Relaxed structures from a DFT study of S on Pd's site in free-standing monolayer PdS2 (pentagonal)

They can include metastable forms and reference structures, such as a clean host or a free molecule. Learned potentials proposed many of the starting structures, and made any amorphous part.

A slab (Pd23S49, charge -1, net moment 1 μB), relaxed in HSE06:
72
Lattice="16.2796 11.0471 0 -16.2796 11.0471 0 0 0 17" pbc="T T F"
S -13.7 11.333 7.343
S -13.41 9.411 7.457
S -1.15 12.286 7.69
S 4.28 12.262 7.699
S 8.137 15.016 7.748
S -2.73 15.057 7.666
S 2.714 15.068 7.687
S 4.347 17.78 7.708
S -1.147 17.852 7.673
S -6.552 6.739 7.813
S 9.682 6.729 7.763
S -2.735 9.495 7.763
S 2.677 9.497 7.789
S 8.11 9.493 7.764
S -6.617 12.262 7.798
S 9.715 12.257 7.812
S -1.126 6.726 7.921
S 4.247 6.691 7.913
S -8.169 9.495 7.866
S 13.558 9.566 7.88
S -8.222 14.987 7.909
S -2.707 3.961 7.966
S -1.104 1.197 8.242
Pd -3.294 11.668 8.338
Pd 2.13 11.679 8.334
Pd 4.848 14.415 8.34
Pd -0.576 14.454 8.285
Pd -3.291 17.198 8.329
Pd 2.165 17.236 8.301
S 2.635 3.927 8.352
Pd -8.699 6.11 8.419
Pd -11.368 8.859 8.442
Pd -6.002 8.901 8.437
Pd -0.592 8.92 8.436
Pd 4.828 8.88 8.42
Pd 10.255 8.881 8.405
Pd 7.549 11.65 8.377
Pd -6.022 14.415 8.392
Pd -3.291 6.133 8.504
Pd 7.547 6.117 8.464
Pd 10.266 14.411 8.458
Pd -0.583 19.977 8.483
Pd -8.737 11.641 8.554
Pd 12.961 11.679 8.61
Pd 2.13 6.152 8.666
Pd -0.603 3.393 8.793
Pd 4.807 3.322 8.914
S -3.845 13.829 8.935
S 1.565 13.847 8.925
S 0.002 16.617 8.892
S 1.633 19.433 8.925
S 6.982 8.289 9.04
S 5.392 11.049 8.98
S -5.429 11.063 9.022
S -0.022 11.095 8.975
S 6.986 13.801 8.99
S 5.413 16.547 9.003
S -5.43 16.567 8.989
S -3.874 19.321 9.039
S -5.448 5.519 9.09
S -9.231 8.232 9.135
S -3.853 8.308 9.061
S 1.548 8.353 9.113
S 10.785 11.021 9.099
S -3.899 2.782 9.203
S 5.43 5.533 9.176
S -0.039 5.58 9.286
S -12.274 12.232 9.34
S -9.242 13.786 9.28
S -10.738 10.893 9.43
S -0.147 21.988 9.503
S 1.463 2.867 9.657

A slab (Pd23S49, charge -1, net moment 1 μB), relaxed in HSE06:
72
Lattice="16.2796 11.0471 0 -16.2796 11.0471 0 0 0 17" pbc="T T F"
S -13.532 9.426 7.643
S -12.035 12.16 7.634
S 9.709 6.753 7.71
S -8.134 9.483 7.71
S 8.117 9.521 7.745
S -6.558 12.272 7.707
S -8.151 15.024 7.74
S -2.72 15.042 7.731
S -1.138 17.822 7.727
S 4.301 17.765 7.746
S 2.584 4.019 7.827
S -6.55 6.733 7.779
S 4.265 6.772 7.791
S -2.727 9.507 7.789
S 2.667 9.53 7.815
S 13.549 9.539 7.822
S -1.138 12.283 7.778
S 4.274 12.283 7.791
S 9.71 12.272 7.793
S 2.694 15.041 7.788
S 8.13 15.027 7.772
S -2.715 3.978 7.899
S -1.142 6.749 7.869
S -1.131 1.195 8.032
Pd 4.817 3.353 8.339
Pd -11.398 8.862 8.339
Pd -8.698 11.649 8.321
Pd -8.705 6.131 8.396
Pd 7.556 6.142 8.351
Pd -5.996 8.896 8.381
Pd 4.823 8.92 8.402
Pd 10.261 8.899 8.378
S -13.922 11.676 8.373
Pd -3.29 11.669 8.386
Pd 2.125 11.684 8.433
Pd 7.555 11.669 8.398
Pd -5.999 14.434 8.351
Pd -0.578 14.443 8.39
Pd 4.845 14.429 8.413
Pd 10.269 14.422 8.44
Pd -3.293 17.193 8.353
Pd 2.133 17.199 8.391
Pd -3.292 6.141 8.48
Pd 2.118 6.176 8.47
Pd -0.588 8.918 8.46
Pd 12.958 11.674 8.504
Pd -0.598 19.965 8.47
Pd -0.582 3.371 8.594
S -10.858 11.03 8.941
S 5.416 5.554 9.008
S -9.254 8.291 9.001
S 6.985 8.285 8.984
S -5.447 11.061 8.989
S 5.41 11.067 9.041
S -9.26 13.776 8.977
S -3.849 13.826 8.995
S 6.996 13.816 9.034
S -5.445 16.585 8.973
S -0.022 16.607 8.996
S 5.426 16.577 9.031
S -3.877 19.328 9.022
S 1.605 19.385 8.993
S -3.883 2.772 9.132
S -5.449 5.528 9.074
S -3.861 8.306 9.061
S 1.561 8.333 9.107
S 10.798 11.038 9.069
S -0.024 11.078 9.062
S 1.561 13.838 9.052
S 1.595 2.882 9.223
S -0.014 5.558 9.152
S 16.105 11 9.366

A slab (Pd23S49, charge -2), relaxed in HSE06:
72
Lattice="16.2796 11.0471 0 -16.2796 11.0471 0 0 0 17" pbc="T T F"
S -13.908 11.171 7.02
S -13.396 9.355 7.375
S 2.721 15.047 7.806
S -1.159 17.839 7.814
S 4.32 17.795 7.803
S -1.151 12.276 7.883
S 4.285 12.251 7.879
S 8.155 15.018 7.912
S -2.736 15.055 7.863
S 9.688 6.73 8.008
S -6.544 6.759 8
S -2.727 9.49 7.997
S 2.683 9.484 8.02
S 8.117 9.496 8
S 9.727 12.258 8.022
S -8.15 9.516 8.065
S 13.563 9.581 8.061
S -6.622 12.28 8.051
S -2.696 3.969 8.187
S -1.113 6.726 8.179
S 4.26 6.692 8.197
S -8.224 14.989 8.207
S -1.088 1.212 8.428
Pd 2.155 17.216 8.398
Pd -11.397 8.913 8.503
Pd 2.135 11.675 8.524
Pd 4.855 14.417 8.473
Pd -0.575 14.451 8.45
Pd -3.285 17.201 8.525
Pd -8.702 6.123 8.55
Pd 10.266 8.886 8.631
Pd -3.29 11.666 8.555
Pd 7.557 11.661 8.584
Pd -6.017 14.423 8.649
Pd -0.564 19.967 8.587
S 2.644 3.916 8.677
Pd -3.286 6.137 8.732
Pd 7.558 6.129 8.74
Pd -5.995 8.915 8.657
Pd -0.584 8.922 8.674
Pd 4.834 8.887 8.662
Pd 10.275 14.417 8.651
Pd -8.747 11.64 8.801
Pd 12.981 11.686 8.823
Pd -0.598 3.396 9.04
Pd 2.142 6.149 8.954
S 0.004 16.616 9.032
S 1.66 19.418 8.967
S 1.576 13.851 9.071
S 5.396 16.568 9.096
Pd 4.827 3.343 9.236
S -0.015 11.104 9.179
S 5.398 11.066 9.185
S -3.831 13.829 9.15
S 6.988 13.822 9.155
S -5.413 16.578 9.231
S -3.852 19.33 9.232
S -5.455 5.528 9.282
S -9.261 8.237 9.259
S -3.849 8.308 9.297
S 6.988 8.305 9.288
S 10.801 11.027 9.313
S -5.423 11.07 9.255
S -3.891 2.79 9.417
S 1.554 8.361 9.362
S 5.45 5.56 9.474
S -0.035 5.578 9.554
S -10.768 10.867 9.626
S -12.238 12.275 9.631
S -9.242 13.773 9.572
S -0.048 21.969 9.579
S 1.44 2.893 9.98

A slab (Pd23S49, charge +2), relaxed in r2SCAN+rVV10:
72
Lattice="16.2222 11.0517 0 -16.2222 11.0517 0 0 0 17" pbc="T T F"
S -13.489 9.463 7.673
S -6.539 12.272 7.737
S 9.665 6.773 7.814
S -8.126 9.502 7.784
S -2.714 9.51 7.82
S -11.928 12.254 7.781
S -1.118 12.284 7.812
S -2.718 15.047 7.76
S 2.695 15.044 7.835
S -8.141 15.057 7.766
S -1.12 17.836 7.815
S 4.322 17.773 7.814
S 2.628 3.982 7.937
S -6.527 6.734 7.864
S -1.133 6.749 7.915
S 4.248 6.755 7.867
S 2.681 9.526 7.875
S 8.083 9.526 7.885
S 13.486 9.539 7.904
S 4.286 12.279 7.868
S 9.684 12.285 7.929
S 8.097 15.029 7.911
S -1.121 1.24 8.026
S -2.707 3.971 8.003
Pd -11.369 8.892 8.413
S -14.005 11.7 8.446
Pd -8.687 11.666 8.404
Pd -3.278 11.675 8.422
Pd -5.99 14.431 8.386
Pd -0.575 14.446 8.445
Pd -3.275 17.197 8.419
Pd 2.15 17.21 8.446
Pd 4.804 3.363 8.477
Pd -8.676 6.141 8.517
Pd 7.526 6.141 8.466
Pd -5.981 8.906 8.45
Pd -0.574 8.916 8.51
Pd 4.829 8.904 8.511
Pd 10.229 8.909 8.52
Pd 2.128 11.681 8.501
Pd 4.836 14.433 8.521
Pd -0.568 19.985 8.472
Pd -3.281 6.145 8.552
Pd 2.118 6.161 8.553
Pd 7.529 11.67 8.553
Pd 12.927 11.676 8.592
Pd 10.24 14.437 8.587
Pd -0.561 3.39 8.671
S -9.236 13.817 9.038
S -3.843 13.828 9.033
S 1.627 19.41 9.033
S 5.38 5.511 9.101
S -9.23 8.312 9.104
S -3.837 8.317 9.125
S -10.827 11.043 9.079
S -5.436 11.073 9.056
S -0.03 11.078 9.131
S 1.567 13.839 9.12
S -5.424 16.575 9.053
S 0.002 16.604 9.058
S -3.845 19.322 9.124
S -5.435 5.552 9.197
S -0.031 5.571 9.237
S 1.577 8.325 9.184
S 6.977 8.287 9.159
S 5.375 11.054 9.174
S 10.773 11.051 9.224
S 6.973 13.822 9.205
S 5.396 16.589 9.157
S -3.848 2.765 9.269
S 1.607 2.845 9.327
S 16.114 11.03 9.298

A slab (Pd23S49, charge +2), relaxed in rev-vdW-DF2:
72
Lattice="16.3053 11.1023 0 -16.3053 11.1023 0 0 0 17" pbc="T T F"
S -13.582 9.5 7.661
S -6.565 6.772 7.842
S 9.715 6.798 7.842
S -8.161 9.556 7.775
S -2.728 9.558 7.826
S -11.963 12.336 7.758
S -6.568 12.334 7.765
S -1.131 12.339 7.822
S -8.175 15.127 7.809
S -2.734 15.114 7.783
S 2.704 15.102 7.813
S -1.133 17.914 7.822
S 4.328 17.855 7.783
S -2.729 3.997 7.95
S -1.145 6.785 7.896
S 4.267 6.779 7.894
S 2.697 9.56 7.876
S 8.131 9.565 7.883
S 13.56 9.579 7.889
S 4.301 12.329 7.851
S 9.732 12.337 7.898
S 8.139 15.1 7.875
S -1.136 1.253 7.96
S 2.644 3.984 7.95
Pd -11.441 8.933 8.387
Pd -8.728 11.717 8.426
Pd -6.016 14.496 8.432
Pd -3.292 17.275 8.448
Pd 2.155 17.275 8.438
Pd 4.836 3.375 8.512
Pd -8.725 6.168 8.491
Pd -3.302 6.173 8.539
Pd 7.566 6.169 8.506
Pd -6.013 8.945 8.458
Pd 4.855 8.941 8.525
Pd 10.287 8.948 8.529
Pd -0.58 8.954 8.519
S -14.147 11.732 8.483
Pd -3.295 11.725 8.453
Pd 2.138 11.725 8.504
Pd 7.569 11.72 8.54
Pd -0.58 14.506 8.462
Pd 4.857 14.493 8.499
Pd -0.565 20.073 8.47
Pd -0.58 3.408 8.639
Pd 2.124 6.177 8.566
Pd 12.999 11.728 8.569
Pd 10.29 14.5 8.558
S 1.63 19.473 9.042
S 5.411 5.533 9.149
S -9.293 8.345 9.086
S -3.863 8.347 9.143
S -10.89 11.09 9.064
S -5.459 11.114 9.097
S -9.285 13.871 9.087
S -3.861 13.886 9.086
S 1.574 13.891 9.129
S -5.444 16.649 9.105
S 0.004 16.671 9.083
S 5.423 16.658 9.133
S -3.861 19.415 9.149
S -3.871 2.778 9.243
S -5.464 5.569 9.185
S -0.041 5.589 9.239
S 1.577 8.349 9.199
S 7.012 8.327 9.186
S -0.027 11.121 9.156
S 5.408 11.103 9.177
S 10.837 11.104 9.219
S 7.005 13.882 9.189
S 1.575 2.843 9.339
S 16.221 11.097 9.258

A slab (Pd23S49, charge +1, net moment 1 μB), relaxed in rev-vdW-DF2:
72
Lattice="16.3053 11.1023 0 -16.3053 11.1023 0 0 0 17" pbc="T T F"
S -13.583 9.495 7.671
S -6.563 6.776 7.825
S -8.16 9.559 7.78
S -2.731 9.564 7.825
S -11.959 12.331 7.753
S -6.566 12.339 7.796
S -1.133 12.345 7.832
S 4.301 12.331 7.845
S -8.17 15.125 7.83
S -2.733 15.118 7.815
S 2.703 15.105 7.825
S -1.132 17.912 7.843
S 4.324 17.855 7.785
S -2.729 3.998 7.922
S 2.649 3.984 7.932
S -1.145 6.788 7.87
S 4.277 6.776 7.879
S 9.719 6.794 7.865
S 2.701 9.562 7.858
S 8.132 9.557 7.882
S 13.562 9.573 7.9
S 9.732 12.335 7.883
S 8.14 15.102 7.852
S -1.136 1.251 7.962
Pd -11.438 8.929 8.393
Pd -8.727 11.717 8.439
Pd 4.84 3.374 8.504
Pd -8.723 6.168 8.479
Pd -3.301 6.173 8.521
Pd 2.128 6.176 8.546
Pd 7.567 6.167 8.524
Pd -6.012 8.946 8.462
Pd 4.855 8.939 8.521
Pd 10.287 8.947 8.541
Pd -0.579 8.954 8.504
S -14.144 11.73 8.492
Pd -3.294 11.727 8.473
Pd 2.14 11.724 8.5
Pd 7.571 11.718 8.529
Pd -6.013 14.497 8.469
Pd -0.577 14.508 8.485
Pd 4.859 14.493 8.496
Pd 10.291 14.499 8.536
Pd -3.291 17.277 8.485
Pd 2.154 17.276 8.455
Pd -0.566 20.071 8.5
Pd -0.581 3.411 8.622
Pd 13.001 11.728 8.571
S -9.289 8.34 9.094
S -3.861 8.342 9.142
S -10.888 11.087 9.068
S -5.455 11.108 9.118
S -9.288 13.871 9.111
S -3.856 13.885 9.124
S 1.578 13.887 9.144
S -5.444 16.65 9.145
S 0.005 16.672 9.119
S 5.427 16.656 9.134
S 1.632 19.472 9.064
S -3.87 2.783 9.229
S 5.407 5.533 9.161
S -5.462 5.566 9.17
S -0.039 5.591 9.219
S 1.577 8.346 9.178
S 7.009 8.327 9.195
S -0.022 11.116 9.155
S 5.411 11.103 9.172
S 10.838 11.106 9.212
S 7.011 13.882 9.172
S -3.86 19.42 9.179
S 1.574 2.853 9.329
S 16.222 11.103 9.271

A slab (Pd23S49), relaxed in rev-vdW-DF2:
72
Lattice="16.3053 11.1023 0 -16.3053 11.1023 0 0 0 17" pbc="T T F"
S -13.589 9.498 7.644
S -8.157 9.553 7.749
S -11.964 12.33 7.687
S 4.31 17.864 7.743
S -6.562 6.777 7.821
S 9.718 6.798 7.839
S -2.732 9.558 7.816
S 2.695 9.556 7.843
S -6.565 12.344 7.753
S -1.135 12.347 7.794
S 4.298 12.328 7.825
S -8.175 15.124 7.789
S -2.73 15.132 7.773
S 2.702 15.108 7.787
S 8.142 15.1 7.84
S -1.134 17.927 7.804
S -2.736 4.003 7.943
S 2.631 3.98 7.935
S -1.145 6.78 7.89
S 4.274 6.768 7.864
S 8.129 9.559 7.876
S 13.568 9.588 7.904
S 9.732 12.333 7.897
S -1.142 1.249 7.999
Pd -11.438 8.93 8.357
Pd -6.012 8.949 8.447
Pd -8.723 11.713 8.395
Pd -3.294 11.729 8.438
Pd -6.014 14.501 8.429
Pd -0.578 14.513 8.44
Pd 2.146 17.276 8.418
Pd 4.834 3.371 8.461
Pd -8.728 6.167 8.453
Pd -3.304 6.176 8.542
Pd 7.564 6.163 8.493
Pd 4.848 8.934 8.507
Pd 10.285 8.945 8.531
Pd -0.583 8.954 8.499
S -14.161 11.724 8.501
Pd 2.136 11.725 8.474
Pd 7.566 11.718 8.523
Pd 4.855 14.494 8.466
Pd 10.286 14.498 8.545
Pd -3.292 17.284 8.46
Pd -0.566 20.076 8.519
Pd 2.127 6.174 8.553
Pd 12.994 11.733 8.598
Pd -0.591 3.415 8.65
S -10.887 11.094 9.011
S -9.294 8.338 9.065
S -3.866 8.35 9.144
S -5.456 11.118 9.081
S -0.025 11.122 9.125
S -9.295 13.864 9.072
S -3.855 13.891 9.078
S 1.575 13.891 9.106
S -5.446 16.649 9.114
S -0.005 16.677 9.09
S 5.416 16.662 9.095
S 1.637 19.466 9.051
S 5.406 5.525 9.153
S -5.469 5.567 9.177
S -0.033 5.589 9.247
S 1.573 8.346 9.173
S 7 8.316 9.175
S 5.404 11.099 9.155
S 10.833 11.097 9.223
S 7.002 13.884 9.155
S -3.86 19.422 9.175
S -3.878 2.788 9.253
S 16.226 11.107 9.323
S 1.564 2.852 9.356

A slab (Pd23S49, charge -1, net moment 1 μB), relaxed in r2SCAN+rVV10:
72
Lattice="16.2222 11.0517 0 -16.2222 11.0517 0 0 0 17" pbc="T T F"
S -13.509 9.469 7.649
S -8.109 9.5 7.7
S -11.923 12.243 7.703
S -6.52 12.273 7.704
S -8.129 15.038 7.739
S -2.726 15.056 7.732
S 4.296 17.78 7.723
S -6.515 6.736 7.754
S 4.253 6.726 7.845
S 9.679 6.749 7.766
S -2.727 9.511 7.772
S 2.669 9.511 7.827
S 8.091 9.504 7.787
S 13.486 9.54 7.833
S -1.123 12.285 7.784
S 4.276 12.266 7.786
S 9.694 12.264 7.802
S 2.681 15.043 7.773
S 8.105 15.023 7.757
S -1.124 17.839 7.779
S -2.72 3.977 7.887
S -1.126 6.744 7.878
S -1.119 1.229 7.997
S 2.605 3.96 7.954
Pd -11.362 8.89 8.335
Pd -8.665 11.654 8.348
Pd 4.815 3.347 8.437
Pd -8.67 6.13 8.384
Pd 7.535 6.125 8.422
Pd -5.974 8.9 8.386
Pd 4.828 8.895 8.45
Pd 10.235 8.896 8.44
Pd -3.275 11.668 8.402
Pd 2.123 11.674 8.445
Pd 7.538 11.658 8.429
Pd -5.977 14.428 8.371
Pd -0.576 14.445 8.411
Pd 4.839 14.428 8.407
Pd -3.275 17.198 8.409
Pd 2.134 17.206 8.392
Pd -3.281 6.139 8.488
Pd 2.113 6.148 8.543
Pd -0.584 8.913 8.472
S -14.036 11.671 8.493
Pd 12.929 11.673 8.535
Pd 10.239 14.423 8.452
Pd -0.578 19.986 8.487
Pd -0.591 3.386 8.628
S -9.218 8.288 9
S -10.818 11.039 8.992
S -5.434 11.06 9.025
S -9.223 13.793 9.013
S -3.83 13.826 9.029
S -5.426 16.572 9.043
S 5.396 16.586 9.036
S 1.618 19.391 9.009
S -5.443 5.531 9.093
S 5.384 5.506 9.1
S -3.84 8.305 9.082
S 1.563 8.317 9.136
S 6.985 8.275 9.076
S 10.767 11.043 9.126
S -0.031 11.078 9.098
S 5.382 11.056 9.08
S 1.568 13.835 9.064
S 6.989 13.813 9.053
S -0.014 16.61 9.053
S -3.841 19.336 9.095
S -3.857 2.771 9.173
S -0.043 5.565 9.223
S 16.116 11.051 9.322
S 1.552 2.846 9.351

A slab (Pd23S49, charge -1, net moment 1 μB), relaxed in rev-vdW-DF2:
72
Lattice="16.3053 11.1023 0 -16.3053 11.1023 0 0 0 17" pbc="T T F"
S -13.754 11.452 7.329
S -13.404 9.527 7.37
S -2.739 15.137 7.636
S 2.719 15.144 7.638
S -1.145 17.946 7.627
S -2.736 9.548 7.734
S -1.146 12.35 7.662
S 4.294 12.324 7.679
S 8.151 15.094 7.7
S 4.356 17.89 7.656
S -6.556 6.782 7.754
S 9.701 6.767 7.764
S 2.685 9.543 7.793
S 8.121 9.541 7.759
S -8.189 9.556 7.835
S 13.576 9.615 7.808
S -6.627 12.333 7.789
S 9.738 12.321 7.771
S -2.704 3.984 7.914
S 4.261 6.727 7.941
S -1.117 6.768 7.895
S -8.24 15.073 7.926
S -1.08 1.216 8.159
Pd -3.297 11.726 8.338
Pd 2.136 11.738 8.343
Pd -0.576 14.528 8.272
Pd 4.86 14.49 8.323
Pd -3.29 17.285 8.325
Pd 2.169 17.324 8.268
S 2.65 3.943 8.372
Pd -8.713 6.143 8.384
Pd -11.392 8.925 8.424
Pd -6.011 8.947 8.423
Pd 10.278 8.929 8.415
Pd -0.59 8.968 8.448
Pd 7.566 11.711 8.381
Pd -6.029 14.489 8.413
Pd 10.287 14.484 8.431
Pd -0.576 20.073 8.43
Pd -3.294 6.165 8.484
Pd 7.566 6.153 8.513
Pd 4.841 8.928 8.459
Pd -8.753 11.703 8.574
Pd 12.996 11.735 8.568
Pd 2.133 6.183 8.7
Pd -0.6 3.409 8.773
S 1.575 13.918 8.938
S 0.005 16.7 8.892
S 1.631 19.516 8.907
Pd 4.824 3.341 8.984
S 5.403 11.11 9.023
S -0.026 11.152 9.009
S -3.84 13.894 8.965
S 7.006 13.874 9.004
S -5.428 16.649 9.031
S 5.417 16.636 8.995
S -5.461 5.546 9.085
S -9.245 8.266 9.134
S -3.855 8.341 9.076
S 7.006 8.337 9.107
S -5.437 11.111 9.051
S 10.817 11.08 9.108
S -3.86 19.422 9.051
S -3.892 2.789 9.198
S 1.553 8.392 9.168
S -0.055 5.602 9.318
S 5.444 5.565 9.265
S -9.24 13.849 9.347
S -12.299 12.312 9.423
S -0.087 22.106 9.426
S -10.759 10.94 9.476
S 1.459 2.846 9.671

A slab (Pd23S49, charge -2), relaxed in r2SCAN+rVV10:
72
Lattice="16.2222 11.0517 0 -16.2222 11.0517 0 0 0 17" pbc="T T F"
S -13.806 11.35 7.173
S -13.318 9.499 7.329
S 4.267 12.259 7.628
S 2.694 15.075 7.603
S -1.145 17.849 7.641
S 8.076 9.483 7.749
S -1.149 12.282 7.664
S 9.694 12.259 7.744
S 8.109 15.032 7.654
S -2.74 15.061 7.679
S 4.302 17.842 7.671
S 9.654 6.714 7.811
S -6.526 6.769 7.769
S -2.732 9.494 7.765
S 2.664 9.478 7.773
S 13.51 9.57 7.828
S -2.685 3.955 7.926
S -1.103 6.723 7.919
S -8.146 9.525 7.942
S -6.611 12.277 7.911
S 4.245 6.67 7.991
S -8.21 14.982 8.064
S -1.063 1.203 8.223
Pd 2.124 11.673 8.3
Pd 7.526 11.657 8.332
Pd 4.831 14.422 8.259
Pd -0.577 14.453 8.267
Pd 2.141 17.233 8.258
Pd -8.675 6.12 8.362
Pd -11.355 8.943 8.449
Pd -0.586 8.92 8.445
Pd 4.81 8.881 8.44
Pd 10.222 8.883 8.413
Pd -3.281 11.665 8.371
Pd 10.233 14.417 8.395
Pd -3.277 17.206 8.355
Pd -0.571 19.969 8.443
S 2.638 3.878 8.532
Pd -3.275 6.128 8.487
Pd -5.975 8.911 8.48
Pd -5.998 14.421 8.506
Pd 7.526 6.123 8.573
Pd 12.931 11.682 8.585
Pd -8.717 11.643 8.728
Pd -0.606 3.391 8.834
Pd 2.125 6.133 8.751
S 1.576 13.846 8.887
S 6.97 13.817 8.927
S -0.008 16.613 8.89
S 5.369 16.561 8.938
S 1.63 19.414 8.905
S -0.023 11.098 8.98
S 5.369 11.065 8.958
S -3.808 13.825 9.004
S -5.443 5.517 9.057
S -3.82 8.291 9.096
S 1.551 8.35 9.146
S 6.966 8.313 9.094
S 10.749 11.033 9.078
S -5.4 11.058 9.116
S -5.401 16.582 9.081
S -3.841 19.343 9.051
S -3.88 2.781 9.183
Pd 4.808 3.335 9.151
S -9.206 8.213 9.162
S -0.063 5.581 9.347
S 5.415 5.559 9.329
S -0.079 21.98 9.447
S -9.191 13.788 9.492
S -10.717 10.859 9.625
S -12.156 12.287 9.736
S 1.409 2.868 9.827

A slab (Pd23S49, charge -2), relaxed in rev-vdW-DF2:
72
Lattice="16.3053 11.1023 0 -16.3053 11.1023 0 0 0 17" pbc="T T F"
S -13.867 11.426 7.177
S -13.367 9.562 7.315
S 4.286 12.323 7.645
S 2.711 15.149 7.621
S -1.159 12.341 7.686
S -2.75 15.133 7.696
S 8.155 15.109 7.676
S -1.154 17.93 7.652
S 4.316 17.934 7.691
S -6.562 6.808 7.793
S 9.699 6.752 7.825
S -2.741 9.542 7.792
S 2.682 9.528 7.792
S 8.121 9.534 7.763
S 13.582 9.618 7.822
S 9.741 12.323 7.754
S -2.694 3.982 7.936
S -1.111 6.76 7.941
S -6.648 12.338 7.934
S 4.267 6.71 8.006
S -8.182 9.576 7.968
S -8.248 15.058 8.081
S -1.07 1.218 8.198
Pd 2.135 11.73 8.328
Pd -0.58 14.519 8.294
Pd 4.856 14.492 8.284
Pd 2.148 17.311 8.283
Pd -8.72 6.153 8.393
Pd 10.276 8.928 8.43
Pd -3.298 11.721 8.404
Pd 7.566 11.715 8.354
Pd 10.287 14.486 8.418
Pd -3.293 17.286 8.374
Pd -0.577 20.058 8.447
S 2.66 3.905 8.521
Pd -3.291 6.159 8.516
Pd 4.838 8.927 8.465
Pd -11.414 8.989 8.474
Pd -6.003 8.955 8.516
Pd -0.586 8.963 8.477
Pd -6.028 14.491 8.533
Pd 7.566 6.157 8.599
Pd 13.001 11.737 8.588
Pd -0.606 3.408 8.838
Pd 2.138 6.166 8.769
Pd -8.762 11.701 8.759
S 1.582 13.909 8.924
S -0.007 16.687 8.926
S 1.627 19.498 8.93
S -0.018 11.148 9.02
S 5.401 11.118 8.992
S -3.83 13.889 9.042
S 7.002 13.881 8.962
S 5.398 16.64 8.972
S -5.466 5.541 9.095
S -3.841 8.328 9.142
S 7.001 8.354 9.128
S 10.814 11.085 9.101
S -5.425 16.66 9.112
S -3.86 19.433 9.071
S -3.898 2.79 9.206
Pd 4.834 3.356 9.169
S -9.261 8.254 9.199
S 1.56 8.388 9.185
S -5.424 11.11 9.16
S -0.054 5.6 9.377
S 5.446 5.589 9.368
S -0.04 22.087 9.414
S -9.243 13.853 9.528
S -10.774 10.914 9.657
S -12.239 12.351 9.736
S 1.423 2.87 9.823
